Relaxed point defects in Bi2Se3O10 (C2/c)

Each is one defect in a periodic cell, named by the atoms that it adds and removes. Nearby atoms may have rearranged, and its site needn't be the most stable one. Unless it was free, the lattice is the bulk crystal's, which may come from another functional.

Po in place of one Bi atom (Bi11O60PoSe18, charge -1), loosely relaxed in HSE06:
90
Lattice="-4.8414 3.7838 -7.4423 3.1583 -7.5676 -7.4482 -7.9997 -11.3514 0.0059" pbc="T T T"
O -2.327 -5.064 -14.46
O -4.418 -8.467 -13.139
Se -2.655 -4.063 -13.124
O -8.441 -12.43 -12.882
O -8.369 -15.295 -12.526
Bi -5.622 -10.108 -12.342
O -5.972 -13.587 -11.977
O -6.126 -5.834 -11.957
O -2.64 -5.135 -11.796
Se -9.105 -11.928 -11.359
O -6.485 -8.327 -11.295
O -8.032 -10.606 -11.112
Se -5.445 -6.978 -10.931
Se -5.276 -14.673 -10.824
O -3.824 -2.171 -10.756
O -3.879 -9.529 -10.588
Bi -0.874 -4.887 -10.379
O -8.505 -13.077 -10.29
Bi -8.852 -8.769 -10.011
O -5.365 -11.471 -9.738
O -5.375 -3.929 -9.661
O -5.955 -14.175 -9.369
O -6.122 -6.644 -9.408
O -1.996 -6.612 -9.356
Se -4.04 -3.017 -9.361
Se -4.107 -10.515 -9.296
O -9.91 -10.512 -9.207
O -2.723 -3.919 -8.982
O -2.748 -11.357 -8.919
O -10.762 -7.86 -8.842
Bi -7.208 -12.577 -8.474
Bi -7.244 -4.96 -8.521
Bi 0.705 -8.606 -8.435
O -7.544 -9.298 -8.254
O 0.481 -5.566 -8.299
O -7.528 -1.616 -8.267
O -4.246 -2.062 -8.04
O -4.172 -17.273 -7.899
O -4.434 -9.706 -7.899
Se -2.759 -6.98 -7.901
Se -2.632 0.459 -7.707
Se -2.637 -14.525 -7.635
O -8.029 -14.422 -7.557
O -8.07 -6.831 -7.556
O -0.101 -10.523 -7.534
O -1.801 -8.377 -7.521
O -1.566 -0.873 -7.374
Se -6.958 -15.777 -7.227
Se -6.991 -8.131 -7.156
O -9.494 -4.365 -7.181
Se -6.955 -0.429 -7.205
O -5.353 -13.093 -6.884
O -5.433 -5.566 -6.885
O -2.14 -5.897 -6.748
O -2.131 -13.27 -6.591
O -9.988 -9.768 -6.635
Bi -2.529 -10.14 -6.358
Bi -2.405 -2.676 -6.337
O 0.477 -7.831 -6.057
Po -10.463 -6.484 -6.124
O -6.939 -11.299 -5.964
O -6.872 -3.625 -5.982
O -7.724 -8.53 -5.673
O 0.351 -4.836 -5.722
Se -5.628 -4.609 -5.565
O -3.602 -0.998 -5.585
Se -5.62 -12.186 -5.54
O -3.65 -8.473 -5.438
O -4.268 -3.768 -5.203
O -4.332 -11.249 -5.143
Bi -0.914 -6.445 -4.939
Bi -8.806 -10.279 -4.758
O -1.131 -2.03 -4.578
O -5.871 -13.087 -4.192
O -5.927 -5.451 -4.19
Se -4.288 -0.541 -4.083
Se -4.33 -8.075 -3.93
O -1.732 -4.46 -3.86
O -3.175 0.787 -3.783
O -9.402 -8.501 -3.555
O -3.259 -6.755 -3.584
Se -0.63 -3.203 -3.44
O -6.785 -9.75 -3.154
O -3.738 -1.674 -3.003
O -3.733 -9.227 -2.844
Bi -3.995 -4.88 -2.6
O -8.534 -11.385 -2.243
O -1.317 -2.755 -1.964
Se -7.145 -10.621 -1.811
O -5.173 -6.535 -1.707

Po in place of one Bi atom (Bi11O60PoSe18, charge -2, atomic moments summing to 0.8 μB), loosely relaxed in HSE06:
90
Lattice="-4.8414 3.7838 -7.4423 3.1583 -7.5676 -7.4482 -7.9997 -11.3514 0.0059" pbc="T T T"
O -2.284 -5.023 -14.448
Se -2.657 -4.052 -13.098
O -4.433 -8.475 -13.04
O -8.5 -12.432 -12.913
O -8.371 -15.275 -12.504
Bi -5.604 -10.161 -12.15
O -5.986 -13.563 -12
O -6.106 -5.892 -11.911
O -2.639 -5.145 -11.79
Se -9.166 -11.913 -11.4
O -8.143 -10.554 -11.209
O -6.487 -8.375 -11.166
Se -5.448 -6.996 -10.866
O -3.834 -2.153 -10.745
O -3.848 -9.82 -10.597
Bi -0.886 -4.892 -10.351
O -8.516 -13.026 -10.319
Bi -8.86 -8.732 -10.047
O -5.798 -11.216 -9.802
O -5.386 -3.915 -9.657
O -5.848 -14.064 -9.395
O -2.057 -6.605 -9.376
Se -4.055 -3.005 -9.355
Se -4.091 -10.873 -9.305
O -6.126 -6.625 -9.339
O -9.912 -10.497 -9.211
O -2.737 -3.904 -8.977
O -2.362 -11.164 -8.803
O -10.76 -7.826 -8.835
Bi -7.218 -12.524 -8.53
Bi -7.295 -4.941 -8.539
Bi 0.746 -8.625 -8.413
O 0.476 -5.644 -8.336
O -7.618 -9.254 -8.235
O -7.54 -1.62 -8.186
O -4.261 -2.054 -8.031
O -4.209 -17.257 -7.92
O -4.375 -9.968 -7.906
Se -2.768 -7.022 -7.907
O -0.067 -3.155 -7.669
Se -2.649 0.472 -7.719
Se -2.654 -14.502 -7.595
O -1.772 -8.391 -7.559
O -8.101 -6.791 -7.536
O -0.007 -10.514 -7.445
O -1.6 -0.866 -7.379
Se -6.977 -15.806 -7.293
Se -7.031 -8.101 -7.152
O -9.534 -4.394 -7.21
Se -6.937 -0.475 -7.092
O -5.428 -13.092 -6.859
O -2.151 -5.919 -6.767
O -5.47 -5.591 -6.803
O -2.138 -13.279 -6.555
O -10.016 -9.763 -6.63
Bi -2.514 -10.229 -6.504
Bi -2.419 -2.668 -6.326
Po -10.481 -6.472 -6.136
O -6.91 -11.177 -5.968
O 0.482 -7.847 -6.049
O -6.902 -3.615 -5.963
O 0.386 -4.873 -5.766
O -7.783 -8.479 -5.665
O -3.616 -0.986 -5.582
Se -5.647 -12.14 -5.537
O -3.613 -8.52 -5.478
Se -5.654 -4.582 -5.524
O -4.294 -11.298 -5.152
O -4.285 -3.737 -5.211
Bi -0.931 -6.439 -4.952
Bi -8.816 -10.248 -4.758
O -1.098 -1.984 -4.613
O -5.961 -12.994 -4.169
O -5.955 -5.363 -4.107
Se -4.281 -0.547 -4.066
Se -4.293 -8.109 -3.981
O -1.686 -4.417 -3.957
O -3.188 0.803 -3.784
O -3.235 -6.816 -3.582
O -9.41 -8.469 -3.515
Se -0.596 -3.176 -3.486
Se -8.42 -7.081 -3.408
O -6.8 -9.741 -3.168
O -3.675 -1.666 -3.009
O -3.747 -9.271 -2.851
Bi -4.015 -4.856 -2.506
O -8.527 -11.399 -2.259
O -1.287 -2.771 -1.997
Se -7.154 -10.609 -1.822
O -5.212 -6.499 -1.689

Po in place of one Bi atom (Bi11O60PoSe18, charge -3), relaxed in HSE06:
90
Lattice="-4.8414 3.7838 -7.4423 3.1583 -7.5676 -7.4482 -7.9997 -11.3514 0.0059" pbc="T T T"
O -2.225 -4.952 -14.448
Se -2.633 -4.015 -13.083
O -4.42 -8.505 -12.968
O -8.551 -12.423 -12.935
O -8.379 -15.22 -12.5
O -6.003 -13.547 -12.021
Bi -5.621 -10.233 -11.979
O -6.055 -5.903 -11.868
O -2.624 -5.116 -11.784
Se -9.236 -11.869 -11.441
O -8.248 -10.485 -11.312
O -6.495 -8.387 -11.1
Se -5.274 -14.623 -10.863
Se -5.438 -7.007 -10.821
O -3.812 -2.157 -10.753
O -3.84 -10.054 -10.596
O -8.551 -12.942 -10.34
Bi -0.878 -4.886 -10.325
Bi -8.861 -8.67 -10.092
O -5.945 -11.161 -9.842
O -5.383 -3.889 -9.644
O -5.895 -14.038 -9.419
O -2.083 -6.599 -9.376
Se -4.047 -2.987 -9.353
Se -4.05 -11.181 -9.318
O -6.116 -6.615 -9.291
O -9.893 -10.466 -9.216
O -2.739 -3.894 -8.959
O -2.213 -11.107 -8.809
O -10.767 -7.794 -8.842
Bi -7.206 -12.409 -8.603
Bi -7.319 -4.924 -8.564
Bi 0.766 -8.631 -8.38
O 0.459 -5.657 -8.348
O -7.654 -9.207 -8.228
O -7.529 -1.602 -8.133
O -4.245 -2.012 -8.047
O -4.226 -17.224 -7.947
O -4.35 -10.244 -7.909
Se -2.763 -7.07 -7.906
O -0.135 -3.177 -7.679
Se -2.649 0.509 -7.734
Se -2.682 -14.472 -7.6
O -1.748 -8.425 -7.59
O -8.118 -6.75 -7.507
O -1.606 -0.822 -7.367
O 0.079 -10.497 -7.347
Se 0.975 -4.436 -7.315
O -9.583 -4.392 -7.201
Se -7.053 -8.068 -7.146
Se -6.905 -0.502 -6.996
O -5.48 -13.116 -6.831
O -2.163 -5.967 -6.756
O -5.454 -5.583 -6.826
O -2.183 -13.241 -6.585
Bi -2.464 -10.357 -6.636
O -10.033 -9.724 -6.634
Bi -2.401 -2.65 -6.344
Po -10.494 -6.432 -6.161
O 0.505 -7.834 -6.053
O -6.886 -11.114 -5.977
O -6.944 -3.674 -5.938
O 0.387 -4.894 -5.773
O -7.807 -8.448 -5.655
O -3.606 -0.958 -5.584
Se -5.664 -12.127 -5.536
O -3.574 -8.584 -5.495
Se -5.649 -4.592 -5.534
O -4.304 -3.7 -5.247
O -4.279 -11.34 -5.148
Bi -0.939 -6.462 -4.947
Bi -8.817 -10.235 -4.78
O -1.081 -1.985 -4.627
O -6.024 -12.928 -4.145
O -5.901 -5.404 -4.126
Se -4.259 -0.537 -4.061
Se -4.241 -8.165 -4.006
O -1.664 -4.42 -3.972
O -3.187 0.835 -3.792
O -9.409 -8.453 -3.515
O -3.162 -6.921 -3.539
Se -0.583 -3.177 -3.494
O -6.811 -9.728 -3.193
O -3.617 -1.643 -3.016
O -3.754 -9.355 -2.85
Bi -3.991 -4.84 -2.446
O -8.53 -11.388 -2.27
O -1.274 -2.779 -2.003
Se -7.163 -10.585 -1.84
O -5.198 -6.503 -1.691

Mo in place of one Bi atom (Bi11MoO60Se18, charge +1), loosely relaxed in r2SCAN:
90
Lattice="-4.8414 3.7838 -7.4423 3.1583 -7.5676 -7.4482 -7.9997 -11.3514 0.0059" pbc="T T T"
Mo -7.795 -13.627 -13.808
O -4.473 -8.566 -13.173
Se -2.337 -4.526 -13.202
O -9.049 -14.873 -12.75
O -8.954 -12.156 -12.841
Bi -5.681 -10.177 -12.271
O -6.704 -13.592 -12.207
O -5.847 -5.874 -12.082
O -2.461 -5.535 -11.903
Se -9.388 -11.66 -11.269
O -6.395 -8.325 -11.177
Se -5.714 -14.58 -11.107
O -8.11 -10.438 -11.049
Se -5.164 -7.036 -11.041
O -3.76 -9.818 -10.789
O -0.029 -7.004 -10.845
O -3.811 -1.905 -10.654
O -8.739 -12.857 -10.248
Bi -0.857 -5.037 -10.034
Bi -8.664 -8.634 -9.925
O -5.443 -11.498 -9.778
O -5.35 -3.776 -9.817
O -6.306 -14.161 -9.591
O -5.551 -6.486 -9.487
Se -4.05 -10.68 -9.397
Se -4.033 -2.881 -9.339
O -2.201 -6.586 -9.217
O -2.81 -11.711 -9.011
O -10.122 -10.115 -9.033
O -2.714 -3.807 -8.978
Bi 0.721 -8.649 -8.695
Bi -6.97 -5.054 -8.644
Bi -7.387 -12.451 -8.492
O -7.443 -9.551 -8.289
O -7.444 -1.678 -8.323
O 0.374 -5.568 -8.236
O -4.206 -9.712 -8.065
O -7.704 -7.053 -7.933
O -4.33 -2.081 -7.92
O -4.297 -17.305 -7.772
Se -2.795 -14.402 -7.766
Se -2.773 -7.026 -7.667
O -0.037 -10.552 -7.575
O -0.147 -3.046 -7.619
Se -2.782 0.531 -7.629
O -1.621 -0.809 -7.386
O -1.582 -8.286 -7.34
Se -6.994 -15.674 -7.236
Se -6.846 -8.358 -7.176
O -10.163 -7.28 -7.181
Se -6.924 -0.502 -7.216
O -5.207 2.275 -7.181
O -10.016 -4.56 -7.112
O -5.278 -5.484 -6.987
O -5.491 -13.164 -6.8
O -2.144 -13.324 -6.651
O -2.171 -5.815 -6.616
Bi -2.336 -10.21 -6.405
O -10.292 -9.817 -6.367
Bi -2.467 -2.669 -6.363
O -6.804 -11.071 -6.004
O 1.139 -7.432 -6.007
O -7.116 -3.981 -5.928
O -7.808 -8.514 -5.777
O 0.383 -4.691 -5.701
Se -5.655 -4.69 -5.574
Se -5.598 -12.117 -5.52
O -3.543 -8.569 -5.499
O -3.631 -0.995 -5.46
O -4.172 -11.335 -5.218
O -4.455 -3.632 -5.158
Bi -0.82 -6.381 -4.879
Bi -8.766 -10.286 -4.775
O -1.132 -2.003 -4.616
O -5.775 -5.706 -4.274
O -5.974 -12.806 -4.064
Se -4.178 -8.218 -3.955
Se -4.339 -0.66 -3.951
O -1.686 -4.503 -3.941
O -9.727 -8.493 -3.793
O -3.081 -6.878 -3.6
Se -0.545 -3.195 -3.543
O -6.991 -9.51 -3.049
O -3.517 -9.42 -2.932
O -3.791 -1.89 -2.893
Bi -3.922 -4.99 -2.675
O -8.648 -11.277 -2.287
O -1.224 -2.784 -2.037
Se -7.127 -10.686 -1.872
O -4.945 -6.758 -1.67

Mo in place of one Bi atom (Bi11MoO60Se18, charge -1), loosely relaxed in r2SCAN:
90
Lattice="-4.8414 3.7838 -7.4423 3.1583 -7.5676 -7.4482 -7.9997 -11.3514 0.0059" pbc="T T T"
Se -2.405 -4.145 -13.302
O -8.47 -12.607 -13.032
O -4.41 -8.311 -12.997
Bi -5.636 -9.99 -12.199
O -5.953 -13.466 -12.069
O -2.225 -5.205 -11.979
O -6.199 -5.623 -11.886
Se -9.063 -12.012 -11.514
O -7.98 -10.682 -11.292
O -6.626 -8.104 -11.257
Se -5.383 -14.66 -10.952
Se -5.574 -6.799 -10.82
O -3.749 -2.246 -10.785
O -8.465 -13.207 -10.448
O -3.984 -9.237 -10.348
Bi -0.785 -4.995 -10.158
Bi -9.033 -8.764 -10.139
O -5.447 -3.912 -9.788
O -5.448 -11.307 -9.723
O -5.962 -14.138 -9.446
Se -4.069 -3.067 -9.384
O -9.633 -10.701 -9.302
O -6.279 -6.47 -9.279
Se -4.183 -10.381 -9.176
O -11.029 -8.253 -9.242
O -1.925 -6.686 -9.244
O -2.825 -4.075 -8.971
O -2.803 -11.238 -8.875
Bi -7.319 -12.577 -8.601
Bi 0.653 -8.646 -8.601
Bi -7.324 -4.693 -8.558
O 0.656 -5.654 -8.325
O -7.725 -8.964 -8.241
O -7.515 -1.653 -8.103
O -10.665 -5.575 -7.993
O -4.333 -2.143 -8.044
Se -2.599 0.333 -7.877
Se -2.781 -6.932 -7.78
O -4.544 -9.691 -7.702
O -0.032 -3.173 -7.653
O -1.644 -1.112 -7.563
O -0.2 -10.531 -7.522
Se -2.619 -14.267 -7.369
O -8.277 -6.495 -7.258
Se -6.898 -15.794 -7.213
O -1.841 -8.288 -7.241
O -5.421 2.424 -7.233
O -5.315 -12.945 -7.094
Se -7.116 -7.932 -7.069
Se -6.983 -0.353 -7.098
O -5.551 -5.301 -6.902
O -9.997 -9.991 -6.73
O -2.141 -5.779 -6.695
O -9.324 -3.896 -6.637
O -2.208 -12.897 -6.424
Mo -10.102 -6.037 -6.434
Bi -2.459 -2.829 -6.381
Bi -2.651 -10.153 -6.227
O -10.777 -7.559 -6.189
O -7.144 -11.481 -6.003
O 0.718 -7.809 -6.007
Se -5.714 -12.246 -5.65
O 0.398 -4.894 -5.734
O -7.673 -8.548 -5.609
O -6.701 -3.323 -5.575
O -3.606 -1.067 -5.592
Se -5.615 -4.545 -5.427
O -3.868 -8.452 -5.315
O -4.552 -11.203 -5.083
O -4.118 -3.924 -5.042
Bi -0.851 -6.593 -4.943
Bi -8.847 -10.355 -4.67
O -1.186 -2.247 -4.622
O -5.858 -13.351 -4.431
O -5.916 -5.549 -4.155
Se -4.34 -0.586 -4.116
Se -4.469 -8.078 -3.771
O -1.611 -4.713 -3.765
O -9.659 -8.415 -3.72
O -3.183 0.701 -3.676
Se -0.662 -3.313 -3.397
O -3.264 -6.849 -3.33
O -7.086 -9.928 -3.21
O -3.864 -1.752 -3.003
O -3.841 -9.302 -2.747
O -0.749 -0.363 -2.554
Bi -3.891 -4.843 -2.468
O -1.612 -2.957 -2.008
Se -7.416 -10.862 -1.806
O -5.154 -6.44 -1.471

Mo in place of one Bi atom (Bi11MoO60Se18, charge -3), loosely relaxed in r2SCAN:
90
Lattice="-4.8414 3.7838 -7.4423 3.1583 -7.5676 -7.4482 -7.9997 -11.3514 0.0059" pbc="T T T"
O -6.304 -11.456 -14.082
Se -2.344 -4.124 -13.255
O -8.594 -12.652 -13.138
O -4.326 -8.413 -12.844
O -5.995 -13.393 -12.093
Bi -5.619 -10.126 -11.929
O -2.193 -5.181 -11.933
O -6.048 -5.714 -11.832
Se -9.179 -11.982 -11.646
O -8.19 -10.584 -11.569
O -6.532 -15.911 -11.13
O -6.562 -8.205 -11.101
O -0.024 -6.793 -11.079
Se -5.416 -14.581 -10.973
Se -5.502 -6.86 -10.753
O -3.743 -2.132 -10.682
O -8.473 -13.086 -10.551
O -3.849 -9.943 -10.501
Bi -9.008 -8.703 -10.237
Bi -0.793 -4.956 -10.041
O -6.042 -10.988 -9.761
O -5.466 -3.824 -9.806
O -5.968 -13.995 -9.484
O -9.563 -10.679 -9.322
O -10.988 -8.21 -9.257
O -2.041 -6.626 -9.252
Se -4.103 -3.001 -9.326
Se -4.117 -11.058 -9.225
O -6.204 -6.426 -9.22
O -2.874 -4.02 -8.912
Bi -7.347 -12.375 -8.73
O -2.228 -11.003 -8.704
Bi -7.376 -4.657 -8.704
Bi 0.754 -8.674 -8.532
O 0.675 -5.754 -8.345
O -7.859 -8.858 -8.232
O -10.656 -5.605 -8.077
O -4.428 -2.136 -7.959
O -7.576 -1.611 -7.998
Se -2.608 0.37 -7.939
O -4.379 -10.084 -7.823
Se -2.771 -6.999 -7.744
O -0.175 -3.347 -7.73
O -1.772 -1.125 -7.621
Se -6.957 -15.811 -7.258
Se -2.679 -14.189 -7.338
O 0.016 -10.47 -7.278
O -1.717 -8.286 -7.286
O -8.269 -6.418 -7.224
O -5.315 2.451 -7.193
O -5.433 -12.943 -7.092
Se -7.176 -7.874 -7.071
Se -6.904 -0.434 -6.928
O -5.373 -5.441 -6.783
O -10.004 -10.009 -6.743
O -2.153 -5.816 -6.668
O -2.254 -12.813 -6.453
Bi -2.502 -10.344 -6.532
Mo -10.126 -5.979 -6.486
Bi -2.52 -2.797 -6.343
O -10.749 -7.526 -6.197
O -7.145 -11.306 -6.031
O 0.785 -7.793 -5.987
O -6.915 -3.587 -5.78
Se -5.777 -12.18 -5.668
O 0.47 -4.966 -5.735
O -7.751 -8.475 -5.598
O -3.561 -0.964 -5.554
O -3.751 -8.488 -5.379
Se -5.638 -4.556 -5.423
O -4.53 -11.234 -5.122
O -4.289 -3.659 -5.019
Bi -0.85 -6.614 -4.945
Bi -8.87 -10.293 -4.671
O -1.172 -2.205 -4.636
O -6.024 -13.247 -4.433
Se -4.293 -0.546 -4.056
O -5.883 -5.445 -4.041
Se -4.39 -8.18 -3.861
O -1.579 -4.681 -3.887
Se -0.646 -3.308 -3.436
O -7.104 -9.898 -3.218
O -3.204 -7.038 -3.244
O -3.725 -1.699 -2.984
O -3.832 -9.453 -2.793
O -0.712 -0.385 -2.556
Bi -3.977 -4.739 -2.322
O -1.573 -3.002 -2.008
Se -7.399 -10.847 -1.815
O -5.195 -6.407 -1.463

Mo in place of one Bi atom (Bi11MoO60Se18, charge -2, atomic moments summing to 0.9 μB), loosely relaxed in r2SCAN:
90
Lattice="-4.8414 3.7838 -7.4423 3.1583 -7.5676 -7.4482 -7.9997 -11.3514 0.0059" pbc="T T T"
Se -2.453 -4.082 -13.249
O -8.552 -12.528 -13.068
O -4.432 -8.298 -13.028
Bi -5.691 -9.972 -12.239
O -5.917 -13.483 -12.019
O -6.164 -5.57 -11.912
O -2.282 -5.164 -11.935
Se -9.092 -11.988 -11.531
O -6.668 -8.031 -11.359
O -8.009 -10.656 -11.253
Se -5.586 -6.778 -10.851
O -3.812 -2.235 -10.725
O -8.476 -13.192 -10.466
O -3.994 -9.218 -10.278
Bi -0.796 -4.987 -10.17
Bi -9.062 -8.75 -10.087
O -5.42 -11.363 -9.751
O -5.511 -3.905 -9.711
O -5.981 -14.175 -9.422
O -9.774 -10.656 -9.294
O -1.92 -6.693 -9.274
O -6.295 -6.49 -9.308
Se -4.116 -3.091 -9.337
Se -4.167 -10.436 -9.185
O -11.022 -8.133 -9.19
O -2.857 -4.104 -8.973
O -2.778 -11.305 -8.944
Bi -7.298 -12.581 -8.632
Bi 0.722 -8.598 -8.595
Bi -7.499 -4.816 -8.549
O -7.658 -9.098 -8.275
O 0.616 -5.642 -8.288
O -7.459 -1.644 -8.134
O -10.559 -5.428 -8.037
O -4.318 -2.176 -7.977
Se -2.774 -6.999 -7.816
Se -2.635 0.358 -7.818
O -4.514 -9.842 -7.668
O -0.145 -10.52 -7.571
O -0.053 -3.151 -7.647
O -1.647 -1.08 -7.547
Se -2.565 -14.421 -7.416
O -1.843 -8.376 -7.35
O -8.319 -6.665 -7.395
Se -6.931 -15.777 -7.188
O -5.426 2.493 -7.179
O -5.338 -13.027 -7.064
Se -7.108 -8.003 -7.115
Se -6.956 -0.352 -7.117
O -5.711 -5.325 -6.843
O -9.989 -9.96 -6.702
O -2.148 -5.87 -6.699
O -9.269 -3.939 -6.558
O -2.192 -12.98 -6.499
Mo -10.143 -6.09 -6.386
Bi -2.427 -2.799 -6.368
Bi -2.596 -10.218 -6.24
O -10.958 -7.541 -6.111
O -7.089 -11.436 -6.011
O 0.668 -7.779 -5.987
O 0.335 -4.853 -5.711
Se -5.697 -12.256 -5.647
O -7.667 -8.562 -5.629
O -3.613 -1.072 -5.586
O -3.838 -8.482 -5.425
Se -5.65 -4.536 -5.389
O -6.669 -3.256 -5.446
O -4.489 -11.255 -5.105
O -4.108 -3.983 -5.094
Bi -0.894 -6.571 -4.886
Bi -8.804 -10.354 -4.629
O -1.152 -2.164 -4.606
O -5.892 -13.305 -4.385
O -5.91 -5.526 -4.09
Se -4.326 -0.606 -4.095
Se -4.447 -8.088 -3.89
O -1.651 -4.628 -3.769
O -9.64 -8.434 -3.712
O -3.194 0.709 -3.697
Se -8.518 -7.109 -3.484
O -3.262 -6.834 -3.474
Se -0.609 -3.278 -3.425
O -7.028 -9.822 -3.211
O -3.797 -1.77 -3.004
O -3.81 -9.329 -2.898
Bi -3.908 -4.889 -2.492
O -0.722 -0.169 -2.481
O -1.413 -2.85 -1.981
Se -7.338 -10.674 -1.75
O -4.985 -6.596 -1.487

Mo in place of one Bi atom (Bi11MoO60Se18, atomic moments summing to 0.9 μB), loosely relaxed in r2SCAN:
90
Lattice="-4.8414 3.7838 -7.4423 3.1583 -7.5676 -7.4482 -7.9997 -11.3514 0.0059" pbc="T T T"
Mo -7.799 -13.635 -13.767
O -4.491 -8.593 -13.181
Se -2.339 -4.522 -13.179
O -9.053 -12.195 -12.822
O -9.017 -14.929 -12.697
Bi -5.742 -10.231 -12.346
O -6.556 -13.468 -12.154
O -5.865 -5.915 -12.096
O -2.499 -5.539 -11.888
Se -9.433 -11.675 -11.256
O -6.416 -8.358 -11.177
Se -5.723 -14.529 -11.075
O -8.128 -10.465 -11.056
Se -5.184 -7.083 -11.055
O -0.026 -6.983 -10.865
O -3.761 -9.848 -10.81
O -3.805 -1.937 -10.673
O -8.775 -12.875 -10.238
Bi -0.837 -5.016 -10.065
Bi -8.679 -8.656 -9.923
O -5.427 -11.545 -9.765
O -5.367 -3.773 -9.808
O -6.382 -14.183 -9.545
O -5.543 -6.493 -9.505
Se -4.051 -10.689 -9.414
Se -4.037 -2.891 -9.343
O -2.164 -6.596 -9.219
O -2.796 -11.696 -8.998
O -10.135 -10.121 -9.03
O -2.731 -3.831 -8.976
Bi 0.762 -8.632 -8.69
Bi -6.975 -5.078 -8.643
Bi -7.397 -12.452 -8.509
O -7.445 -9.574 -8.297
O -7.427 -1.676 -8.332
O 0.368 -5.543 -8.24
O -4.211 -9.71 -8.088
O -7.69 -7.082 -7.972
O -4.315 -17.217 -7.881
O -4.324 -2.066 -7.938
Se -2.782 -14.407 -7.73
Se -2.76 -7.027 -7.679
O -0.035 -10.556 -7.576
O -0.166 -3.028 -7.581
Se -2.791 0.55 -7.606
O -1.637 -0.803 -7.379
O -1.58 -8.285 -7.323
Se -7.001 -15.656 -7.232
Se -6.832 -8.377 -7.195
O -10.161 -7.226 -7.212
Se -6.931 -0.506 -7.207
O -5.221 2.273 -7.162
O -5.3 -5.534 -6.966
O -9.97 -4.416 -6.945
O -5.495 -13.155 -6.808
O -2.157 -13.234 -6.662
O -2.172 -5.811 -6.621
Bi -2.345 -10.232 -6.427
O -10.286 -9.795 -6.369
Bi -2.453 -2.654 -6.366
O -6.794 -11.057 -5.989
O 1.141 -7.42 -6.005
O -7.088 -3.942 -5.979
O -7.778 -8.497 -5.791
O 0.376 -4.694 -5.699
Se -5.664 -4.694 -5.574
Se -5.599 -12.118 -5.522
O -3.569 -8.59 -5.506
O -3.654 -1.001 -5.46
O -4.168 -11.345 -5.21
O -4.436 -3.668 -5.169
Bi -0.825 -6.381 -4.888
Bi -8.738 -10.238 -4.722
O -1.129 -2.011 -4.611
O -5.83 -5.681 -4.258
O -5.974 -12.824 -4.075
Se -4.197 -8.225 -3.966
O -1.677 -4.511 -3.924
Se -4.337 -0.651 -3.942
O -9.755 -8.444 -3.829
O -3.106 -6.876 -3.63
Se -0.536 -3.203 -3.541
O -7.039 -9.498 -3.133
O -3.533 -9.418 -2.934
O -3.769 -1.872 -2.889
Bi -3.948 -5.012 -2.652
O -8.667 -11.239 -2.293
O -1.196 -2.774 -2.031
Se -7.137 -10.613 -1.865
O -4.918 -6.776 -1.646

Mo in place of one Bi atom (Bi11MoO60Se18, charge +1), loosely relaxed in HSE06:
90
Lattice="-4.8414 3.7838 -7.4423 3.1583 -7.5676 -7.4482 -7.9997 -11.3514 0.0059" pbc="T T T"
Mo -7.806 -13.62 -13.81
O -4.467 -8.572 -13.192
Se -2.339 -4.527 -13.204
O -9.057 -14.879 -12.79
O -8.948 -12.162 -12.824
Bi -5.653 -10.159 -12.277
O -6.727 -13.604 -12.216
O -5.857 -5.899 -12.088
O -2.452 -5.526 -11.913
Se -9.381 -11.667 -11.268
O -6.376 -8.327 -11.181
Se -5.732 -14.562 -11.128
Se -5.173 -7.045 -11.053
O -8.129 -10.447 -11.05
O -0.046 -6.994 -10.861
O -3.773 -9.818 -10.778
O -3.814 -1.907 -10.649
O -8.732 -12.843 -10.246
Bi -0.872 -5.058 -10.03
Bi -8.678 -8.67 -9.919
O -5.438 -11.483 -9.753
O -5.338 -3.764 -9.792
O -6.303 -14.146 -9.614
O -5.558 -6.488 -9.512
Se -4.05 -10.676 -9.394
Se -4.024 -2.877 -9.344
O -2.192 -6.586 -9.195
O -2.82 -11.702 -9.03
O -10.121 -10.112 -9.014
O -2.715 -3.799 -9.002
Bi 0.736 -8.686 -8.697
Bi -6.95 -5.078 -8.652
Bi -7.374 -12.478 -8.505
O -7.439 -9.53 -8.289
O -7.457 -1.663 -8.329
O 0.373 -5.541 -8.244
O -4.187 -9.707 -8.079
O -7.693 -7.051 -7.919
O -4.301 -2.065 -7.941
O -4.287 -17.302 -7.766
Se -2.8 -14.415 -7.753
Se -2.758 -7.029 -7.656
O -0.028 -10.562 -7.575
O -0.132 -3.044 -7.619
Se -2.765 0.529 -7.618
O -1.627 -0.802 -7.39
O -1.594 -8.288 -7.339
Se -7 -15.666 -7.245
Se -6.846 -8.351 -7.185
O -10.17 -7.255 -7.161
Se -6.933 -0.504 -7.226
O -5.224 2.261 -7.164
O -10.045 -4.567 -7.111
O -5.294 -5.503 -6.971
O -5.507 -13.164 -6.786
O -2.148 -13.353 -6.645
O -2.155 -5.834 -6.612
Bi -2.356 -10.188 -6.396
O -10.264 -9.831 -6.368
Bi -2.486 -2.639 -6.357
O -6.793 -11.074 -5.982
O 1.146 -7.439 -5.993
O -7.105 -3.992 -5.909
O -7.792 -8.512 -5.789
O 0.388 -4.695 -5.721
Se -5.657 -4.702 -5.574
Se -5.598 -12.119 -5.521
O -3.549 -8.575 -5.481
O -3.631 -0.996 -5.447
O -4.175 -11.352 -5.244
O -4.462 -3.652 -5.181
Bi -0.799 -6.355 -4.881
Bi -8.743 -10.244 -4.773
O -1.14 -2.028 -4.62
O -5.771 -5.71 -4.284
O -5.958 -12.807 -4.074
Se -4.178 -8.218 -3.948
O -1.671 -4.506 -3.935
Se -4.331 -0.65 -3.946
O -9.724 -8.469 -3.807
O -3.105 -6.883 -3.603
Se -0.553 -3.205 -3.555
O -7.01 -9.5 -3.021
O -3.52 -9.401 -2.928
O -3.784 -1.867 -2.896
Bi -3.946 -5.025 -2.666
O -8.651 -11.254 -2.249
O -1.218 -2.781 -2.058
Se -7.14 -10.669 -1.856
O -4.964 -6.758 -1.653
